Relaxed structures from a DFT study of P on Ga's site at the As core of the 90° Shockley partial in GaAs (F-43m)

They can include metastable forms and reference structures, such as a clean host or a free molecule. Learned potentials proposed many of the starting structures, and made any amorphous part.

The defect in the dipole's cell (As288Ga287P, charge -3, net moment 1 μB), relaxed in r2SCAN:
576
Lattice="19.6274 -19.6999 0.0151 21.968 19.6999 -0.0305 0 0 16.0337" pbc="T T T"
As 20.435 -16.821 0.01
Ga 22.724 -15.991 0.012
As 22.623 -13.535 0.009
Ga 17.969 -12.748 0.01
As 10.977 -10.311 0.009
As 17.95 -10.281 0.009
As 24.874 -10.23 0.003
Ga 20.273 -9.448 0.008
As 20.312 -6.988 0.012
As 27.19 -6.985 0.002
Ga 15.694 -6.156 0.002
Ga 22.631 -6.152 0.01
Ga 29.493 -6.193 0.009
Ga 8.6 -6.128 0.012
As 29.536 -3.766 0.019
As 8.509 -3.667 0.015
As 15.825 -3.697 0
As 22.747 -3.697 0.017
Ga 3.818 -2.864 0.008
Ga 18.186 -2.877 0.009
Ga 25.07 -2.861 0.018
Ga 31.805 -2.92 0.045
As 18.524 -0.431 0.011
As 25.33 -0.41 0.029
As 38.187 -0.369 0.03
Ga 1.134 0.423 0.015
Ga 20.85 0.415 0.008
Ga 27.661 0.404 0.034
As 35.459 2.631 0.005
As 28.1 2.846 0.017
As 21.132 2.867 0.006
As 14.356 3.005 -0.006
Ga 30.516 3.604 0.026
Ga 23.468 3.698 0.014
Ga 16.639 3.753 0.003
As 30.569 6.092 0.007
As 16.71 6.188 -0.001
As 23.579 6.159 0
Ga 32.927 6.874 -0.02
Ga 19.002 6.999 -0.007
Ga 25.911 6.974 0.007
As 19.022 9.447 -0.016
As 25.944 9.438 -0.007
Ga 14.439 10.216 0.001
Ga 21.32 10.272 -0.017
Ga 28.273 10.255 -0.002
As 14.413 12.643 0.017
As 28.249 12.722 -0.015
Ga 23.585 13.547 -0.024
As 32.285 -0.566 0.09
As 3.471 -0.411 0.076
Ga 7.919 0.402 0.057
Ga 13.881 0.623 0.279
Ga 11.64 0.616 1.311
Ga 12.176 -6.066 1.94
As 12.239 -3.579 1.853
As 34.793 -0.393 1.925
As 10.965 2.94 1.899
Ga 8.709 7.04 1.946
As 16.992 -16.814 2.029
Ga 19.292 -15.983 2.02
As 19.168 -13.533 2.013
As 26.051 -13.49 1.99
Ga 14.451 -12.788 2.014
Ga 21.473 -12.709 2.011
As 14.458 -10.295 2.004
As 21.438 -10.256 2.011
As 28.316 -10.229 1.988
Ga 16.788 -9.451 2.015
Ga 30.626 -9.453 1.998
Ga 9.818 -9.422 2.015
Ga 23.74 -9.419 2.011
As 16.832 -6.98 2.022
As 23.769 -6.971 2.013
As 30.622 -7.027 2.004
As 9.83 -6.92 2.009
Ga 19.17 -6.16 2.019
Ga 32.913 -6.21 2.03
Ga 26.077 -6.148 2.007
As 32.901 -3.788 2.049
As 5.034 -3.668 2.02
As 19.296 -3.7 2.03
As 26.171 -3.701 2.017
Ga 21.636 -2.861 2.026
Ga 28.483 -2.887 2.019
Ga 14.681 -2.816 1.983
Ga 35.137 -2.838 1.951
As 21.916 -0.41 2.042
As 28.756 -0.444 2.015
Ga 17.494 0.404 2.041
Ga 24.258 0.426 2.046
Ga 39.342 0.45 2.031
As 31.686 2.711 2.024
As 4.244 2.879 2.001
As 17.711 2.863 2.007
As 24.608 2.874 2.023
Ga 34.124 3.438 2.025
Ga 20.015 3.696 2.013
Ga 26.987 3.673 2.041
Ga 6.497 3.768 1.962
Ga 13.208 3.83 1.97
As 34.106 5.983 1.972
As 27.072 6.145 2.014
As 13.268 6.25 1.998
As 20.126 6.154 1.997
Ga 29.428 6.931 2.025
Ga 15.576 6.992 2.002
Ga 22.436 6.986 2.003
As 15.585 9.425 2.003
As 22.472 9.447 1.99
As 29.457 9.423 2.002
Ga 17.867 10.268 1.979
Ga 24.787 10.274 1.995
As 17.826 12.718 1.956
As 24.764 12.736 1.985
Ga 20.113 13.541 1.97
Ga 27.083 13.569 1.991
As 20.007 15.996 1.954
Ga 22.291 16.818 1.965
As 22.011 19.277 1.975
Ga 7.353 -2.792 2.061
As 15.203 -0.404 2.065
Ga 31.158 0.252 2.057
Ga 4.668 0.431 2.065
As 7.049 -0.335 2.203
As 11.749 -0.364 3.635
Ga 36.023 0.394 3.848
As 36.256 -3.737 3.948
Ga 11.19 -2.756 3.912
Ga 9.856 3.817 3.928
As 9.848 6.249 3.942
As 20.447 -16.82 4.024
Ga 22.736 -15.988 4.025
As 15.687 -13.534 4.018
As 22.623 -13.536 4.016
Ga 18.003 -12.713 4.019
Ga 24.913 -12.703 4.009
As 10.982 -10.298 4.01
As 17.974 -10.256 4.016
As 24.873 -10.257 4.011
Ga 13.297 -9.411 3.998
Ga 20.291 -9.433 4.016
Ga 27.169 -9.442 3.998
As 20.33 -6.978 4.018
As 27.172 -7.011 4.01
As 13.319 -6.916 3.981
Ga 29.475 -6.247 4.005
Ga 15.674 -6.12 4.023
Ga 22.646 -6.141 4.018
Ga 8.676 -6.014 4.019
As 29.496 -3.839 4.015
As 15.769 -3.652 4.037
As 22.767 -3.69 4.023
As 8.703 -3.502 4.028
Ga 3.794 -2.874 4.011
Ga 18.153 -2.856 4.031
Ga 25.09 -2.856 4.027
As 3.472 -0.416 4.018
As 25.387 -0.413 4.035
As 38.319 -0.431 4.027
Ga 1.158 0.425 4.002
As 28.15 2.81 4.039
As 35.465 2.819 4.008
As 14.277 2.872 3.958
As 21.139 2.871 4.02
As 7.574 3.007 3.993
Ga 16.576 3.68 4.002
Ga 23.476 3.704 4.025
Ga 37.754 3.712 3.993
As 16.681 6.134 4
As 30.597 6.055 4.032
As 23.588 6.169 4.008
Ga 32.939 6.893 3.98
Ga 12.139 7.041 3.999
Ga 18.979 6.969 3.995
Ga 25.922 6.992 4.01
As 19.01 9.423 3.979
As 12.133 9.467 4
As 25.966 9.464 3.998
Ga 14.442 10.233 4.002
Ga 21.308 10.258 3.989
Ga 28.301 10.297 3.997
As 14.426 12.66 4.004
As 21.275 12.715 3.975
As 28.307 12.784 3.99
Ga 16.695 13.52 3.97
Ga 23.576 13.538 3.984
As 23.467 15.992 3.975
Ga 18.886 16.809 3.98
Ga 31.765 -3.02 4.063
As 18.49 -0.411 4.099
Ga 27.752 0.346 4.081
Ga 14.046 0.396 4.05
Ga 20.832 0.419 4.068
Ga 30.583 3.543 4.053
As 31.426 -0.642 4.33
Ga 8.079 0.618 4.293
Ga 10.313 0.607 5.333
As 34.941 -0.464 5.817
Ga 35.118 -2.925 5.946
As 10.939 2.933 5.909
As 16.982 -16.822 6.03
Ga 19.281 -15.988 6.032
As 19.171 -13.532 6.026
As 26.046 -13.49 6.028
Ga 14.499 -12.714 6.018
Ga 21.476 -12.71 6.024
As 21.44 -10.254 6.022
As 14.482 -10.243 6.005
As 28.314 -10.238 6.001
Ga 9.817 -9.417 6.014
Ga 16.811 -9.428 6.018
Ga 23.742 -9.418 6.014
Ga 30.616 -9.445 6.02
As 16.852 -6.968 6.014
As 23.773 -6.97 6.022
As 30.612 -7.02 6.021
As 9.828 -6.918 6.021
Ga 32.918 -6.262 6.029
Ga 19.187 -6.152 6.021
Ga 26.081 -6.15 6.017
Ga 12.172 -6.065 6.005
As 32.897 -3.843 6.046
As 5.005 -3.696 6.01
As 19.315 -3.698 6.021
As 26.178 -3.709 6.03
As 12.224 -3.575 6.006
Ga 21.656 -2.86 6.028
Ga 28.475 -2.865 6
Ga 7.312 -2.815 6.013
As 29.017 -0.502 5.975
As 21.982 -0.414 6.044
Ga 24.32 0.424 6.048
Ga 39.394 0.434 6.017
As 4.236 2.883 6.02
As 17.683 2.861 6.016
As 24.622 2.879 6.025
Ga 13.229 3.726 5.972
Ga 20 3.691 6.013
Ga 26.997 3.682 6.019
Ga 34.24 3.658 6.01
Ga 6.499 3.768 6.024
As 34.153 6.129 5.996
As 13.254 6.176 5.988
As 20.115 6.153 6.004
As 27.075 6.153 6.013
Ga 29.428 6.946 6.012
Ga 8.711 7.025 5.964
Ga 15.556 6.965 5.999
Ga 22.428 6.983 6.005
As 15.579 9.403 5.996
As 22.465 9.442 5.996
As 29.456 9.434 6.002
Ga 17.872 10.231 5.984
Ga 24.781 10.265 5.997
As 17.85 12.673 5.96
As 24.752 12.723 5.989
Ga 20.13 13.525 5.987
Ga 27.069 13.55 5.987
As 20.044 15.976 5.98
Ga 22.317 16.824 5.992
As 22.084 19.29 6.011
Ga 14.633 -2.786 6.063
As 6.763 -0.401 6.096
Ga 4.486 0.419 6.063
Ga 17.3 0.416 6.089
Ga 32.649 0.378 6.135
As 31.916 2.775 6.062
As 14.909 -0.334 6.206
As 10.202 -0.388 7.639
Ga 35.986 0.369 7.812
As 36.264 -3.807 7.929
Ga 10.815 -2.78 7.914
Ga 9.871 3.783 7.929
As 20.441 -16.822 8.042
Ga 22.726 -15.987 8.037
As 15.679 -13.539 8.026
As 22.628 -13.53 8.03
Ga 17.996 -12.712 8.03
Ga 24.908 -12.662 8.021
As 10.978 -10.269 8.027
As 17.969 -10.251 8.027
As 24.883 -10.22 8.02
Ga 13.308 -9.428 8.012
Ga 20.289 -9.43 8.027
Ga 27.187 -9.409 8.006
As 13.351 -6.952 7.991
As 20.327 -6.973 8.031
As 27.211 -6.967 8.019
Ga 29.518 -6.168 8.028
Ga 8.6 -6.129 8.03
Ga 15.699 -6.145 8.021
Ga 22.647 -6.141 8.028
As 8.507 -3.668 8.034
As 15.826 -3.688 8.018
As 22.77 -3.687 8.036
As 29.566 -3.723 8.021
Ga 3.825 -2.865 8.035
Ga 18.187 -2.871 8.028
Ga 25.096 -2.846 8.029
As 18.521 -0.426 8.027
As 25.447 -0.408 8.042
As 38.284 -0.44 7.989
Ga 20.846 0.421 8.022
Ga 27.857 0.362 7.971
As 28.164 2.831 8.01
As 35.451 2.805 7.996
As 7.63 2.885 8.003
As 21.13 2.873 8.019
As 14.352 3.003 8.009
Ga 30.582 3.569 8.031
Ga 23.467 3.705 8.017
Ga 37.75 3.698 8.005
Ga 16.635 3.754 8.017
As 30.597 6.076 8.006
As 9.839 6.218 7.963
As 16.707 6.188 8.01
As 23.576 6.166 8.012
Ga 32.93 6.935 7.997
Ga 12.135 7.003 7.991
Ga 19 6.997 8.008
Ga 25.909 6.98 8.01
As 12.13 9.433 7.999
As 19.022 9.443 7.999
As 25.943 9.443 8.005
Ga 14.44 10.196 8.002
Ga 21.321 10.266 8.002
Ga 28.273 10.259 8.004
As 14.426 12.62 8.007
As 21.289 12.717 7.997
As 28.247 12.725 7.999
Ga 16.704 13.461 7.961
Ga 23.589 13.545 7.999
As 23.492 15.998 7.999
Ga 18.875 16.794 7.976
Ga 31.89 -3.028 8.103
As 3.495 -0.411 8.119
Ga 1.168 0.423 8.081
Ga 7.913 0.401 8.079
Ga 13.876 0.621 8.294
As 32.469 -0.632 8.423
Ga 11.637 0.614 9.327
As 34.721 -0.649 9.599
As 12.238 -3.578 9.872
Ga 35.123 -3.051 9.928
As 10.964 2.936 9.916
As 16.974 -16.828 10.036
Ga 19.275 -15.989 10.042
As 19.165 -13.535 10.034
As 26.047 -13.493 10.01
Ga 14.457 -12.759 10.027
Ga 21.471 -12.708 10.032
As 14.461 -10.274 10.024
As 21.442 -10.253 10.029
As 28.305 -10.238 10.007
Ga 30.611 -9.472 10.019
Ga 9.819 -9.419 10.043
Ga 16.793 -9.441 10.033
Ga 23.746 -9.412 10.029
As 16.836 -6.971 10.04
As 23.784 -6.962 10.03
As 30.602 -7.048 10.028
As 9.831 -6.918 10.032
Ga 32.915 -6.339 10.044
Ga 19.174 -6.154 10.035
Ga 12.176 -6.064 9.963
Ga 26.095 -6.134 10.025
As 5.034 -3.671 10.047
As 19.3 -3.695 10.045
As 26.205 -3.681 10.029
Ga 21.641 -2.856 10.035
Ga 28.528 -2.87 10.042
Ga 14.679 -2.815 10.002
As 21.928 -0.406 10.042
Ga 24.279 0.426 10.017
Ga 39.283 0.417 10.027
As 4.246 2.877 10.025
As 17.708 2.867 10.022
As 24.611 2.878 10.017
Ga 34.136 3.549 9.99
Ga 20.013 3.701 10.026
Ga 26.987 3.679 10.007
Ga 6.496 3.765 9.983
Ga 13.207 3.826 9.987
As 34.098 6.055 9.994
As 13.267 6.244 10.014
As 20.122 6.159 10.016
As 27.073 6.151 10.011
Ga 29.427 6.944 10.01
Ga 8.704 7.031 9.965
Ga 15.575 6.985 10.016
Ga 22.434 6.989 10.018
As 15.584 9.415 10.013
As 22.47 9.449 10.012
As 29.456 9.432 10.006
Ga 17.871 10.245 10.005
Ga 24.787 10.273 10.011
As 17.836 12.688 9.991
As 24.764 12.734 10.008
Ga 20.118 13.525 9.997
Ga 27.083 13.567 10.011
As 20.016 15.974 9.99
Ga 22.291 16.817 9.996
As 21.978 19.274 10.017
As 32.896 -3.94 10.094
Ga 7.354 -2.795 10.084
As 15.199 -0.403 10.081
As 28.892 -0.425 10.066
Ga 4.671 0.428 10.106
Ga 17.488 0.408 10.055
As 31.702 2.787 10.087
As 7.052 -0.337 10.232
Ga 31.26 0.353 10.274
As 11.751 -0.364 11.654
Ga 35.61 0.285 11.814
Ga 11.192 -2.755 11.933
As 38.055 -0.444 11.942
Ga 9.857 3.812 11.946
As 20.445 -16.825 12.039
Ga 22.735 -15.988 12.043
As 15.651 -13.573 12.029
As 22.621 -13.535 12.035
Ga 17.975 -12.736 12.034
Ga 24.913 -12.7 12.028
As 10.981 -10.311 12.044
As 17.96 -10.274 12.032
As 24.876 -10.25 12.029
Ga 13.293 -9.42 12.026
Ga 20.281 -9.443 12.032
Ga 27.174 -9.43 12.018
As 20.326 -6.986 12.032
As 27.186 -6.992 12.03
As 13.318 -6.923 12.003
Ga 29.491 -6.216 12.037
Ga 15.671 -6.124 12.043
Ga 22.644 -6.143 12.031
Ga 8.677 -6.016 12.042
As 36.22 -3.76 11.989
As 22.769 -3.69 12.032
As 8.706 -3.505 12.049
Ga 3.788 -2.875 12.037
Ga 18.15 -2.858 12.045
Ga 25.094 -2.853 12.03
As 3.444 -0.419 12.049
As 25.374 -0.404 12.023
Ga 1.116 0.416 12.038
Ga 27.713 0.419 12.023
As 35.387 2.758 11.955
As 14.279 2.872 11.976
As 21.139 2.872 12.029
As 28.104 2.863 12.035
As 7.576 3.003 12.011
Ga 16.577 3.683 12.02
Ga 23.476 3.705 12.025
Ga 37.699 3.666 11.986
As 16.681 6.137 12.02
As 30.569 6.113 12.035
As 9.846 6.243 11.959
As 23.588 6.169 12.02
Ga 32.934 6.873 12.029
Ga 12.137 7.03 12.015
Ga 18.979 6.969 12.02
Ga 25.923 6.99 12.017
As 19.007 9.424 12.013
As 12.129 9.453 12.017
As 25.966 9.461 12.012
Ga 14.445 10.196 12.024
Ga 21.306 10.258 12.016
Ga 28.301 10.294 12.011
As 14.426 12.611 12.036
As 21.269 12.716 12.01
As 28.309 12.781 12.007
Ga 16.682 13.5 11.992
Ga 23.571 13.536 12.008
As 23.46 15.991 12.004
Ga 18.837 16.816 11.975
As 29.521 -3.785 12.05
As 15.768 -3.655 12.054
Ga 31.816 -3.062 12.103
As 18.487 -0.411 12.108
Ga 14.048 0.396 12.069
Ga 20.828 0.419 12.065
Ga 30.507 3.637 12.077
As 32.222 -0.682 12.287
Ga 8.086 0.616 12.314
Ga 10.319 0.608 13.352
As 34.354 -0.449 13.747
Ga 35.006 -2.848 13.921
As 10.943 2.934 13.927
As 16.959 -16.83 14.012
Ga 19.271 -16.001 14.034
As 19.154 -13.546 14.039
As 26.044 -13.494 14.044
Ga 14.433 -12.807 14.034
Ga 21.463 -12.718 14.04
As 14.452 -10.31 14.024
As 21.431 -10.262 14.038
As 28.306 -10.248 14.018
Ga 16.784 -9.467 14.034
Ga 30.606 -9.462 14.033
Ga 9.819 -9.425 14.041
Ga 23.736 -9.422 14.031
As 16.837 -6.997 14.03
As 23.765 -6.972 14.037
As 30.599 -7.043 14.042
As 9.829 -6.925 14.042
Ga 19.173 -6.169 14.035
Ga 12.171 -6.069 14.025
Ga 26.074 -6.149 14.035
As 5.008 -3.701 14.028
As 19.306 -3.711 14.033
As 26.163 -3.701 14.044
As 12.226 -3.578 14.024
Ga 21.647 -2.869 14.036
Ga 7.314 -2.815 14.03
As 21.96 -0.42 14.044
Ga 24.285 0.43 14.036
Ga 39.195 0.418 13.954
As 4.239 2.881 14.034
As 17.687 2.861 14.033
As 24.6 2.88 14.037
Ga 34.085 3.36 14
Ga 13.232 3.726 13.99
Ga 20.006 3.687 14.03
Ga 26.961 3.695 14.045
Ga 6.5 3.766 14.039
As 34.097 5.939 14.03
As 20.119 6.149 14.024
As 13.256 6.176 14.007
As 27.064 6.161 14.031
Ga 8.707 7.018 13.979
Ga 15.558 6.965 14.024
Ga 22.433 6.977 14.024
Ga 29.412 6.963 14.038
As 15.578 9.403 14.031
As 22.468 9.437 14.016
As 29.45 9.444 14.023
Ga 17.863 10.248 14.014
Ga 24.784 10.258 14.016
As 17.826 12.698 14.002
As 24.754 12.718 14.007
Ga 20.105 13.548 14.008
Ga 27.07 13.544 14.005
As 19.995 16.011 13.998
Ga 22.281 16.831 14.004
As 21.947 19.288 14.012
Ga 32.905 -6.307 14.055
As 32.858 -3.914 14.101
Ga 28.472 -2.893 14.057
Ga 14.634 -2.788 14.081
As 6.764 -0.402 14.111
As 28.701 -0.449 14.056
Ga 4.487 0.417 14.073
Ga 17.305 0.416 14.105
As 31.628 2.685 14.058
As 14.913 -0.335 14.224
Ga 31.048 0.215 14.214
As 10.207 -0.388 15.655
As 36.171 -3.7 15.942
Ga 10.817 -2.78 15.93
Ga 9.873 3.786 15.946
As 15.644 -13.602 16.041
Ga 24.903 -12.669 16.036
Ga 13.299 -9.452 16.026
Ga 27.176 -9.422 16.023
As 13.348 -6.97 16.006
P 35.871 0.238 15.999
As 7.632 2.886 16.018
Ga 37.755 3.629 16.012
As 9.842 6.221 15.979
Ga 12.138 7.007 16.007
As 12.133 9.437 16.013
As 21.282 12.727 16.006
Ga 16.665 13.544 15.985
As 23.483 16.002 16
Ga 18.8 16.819 15.998
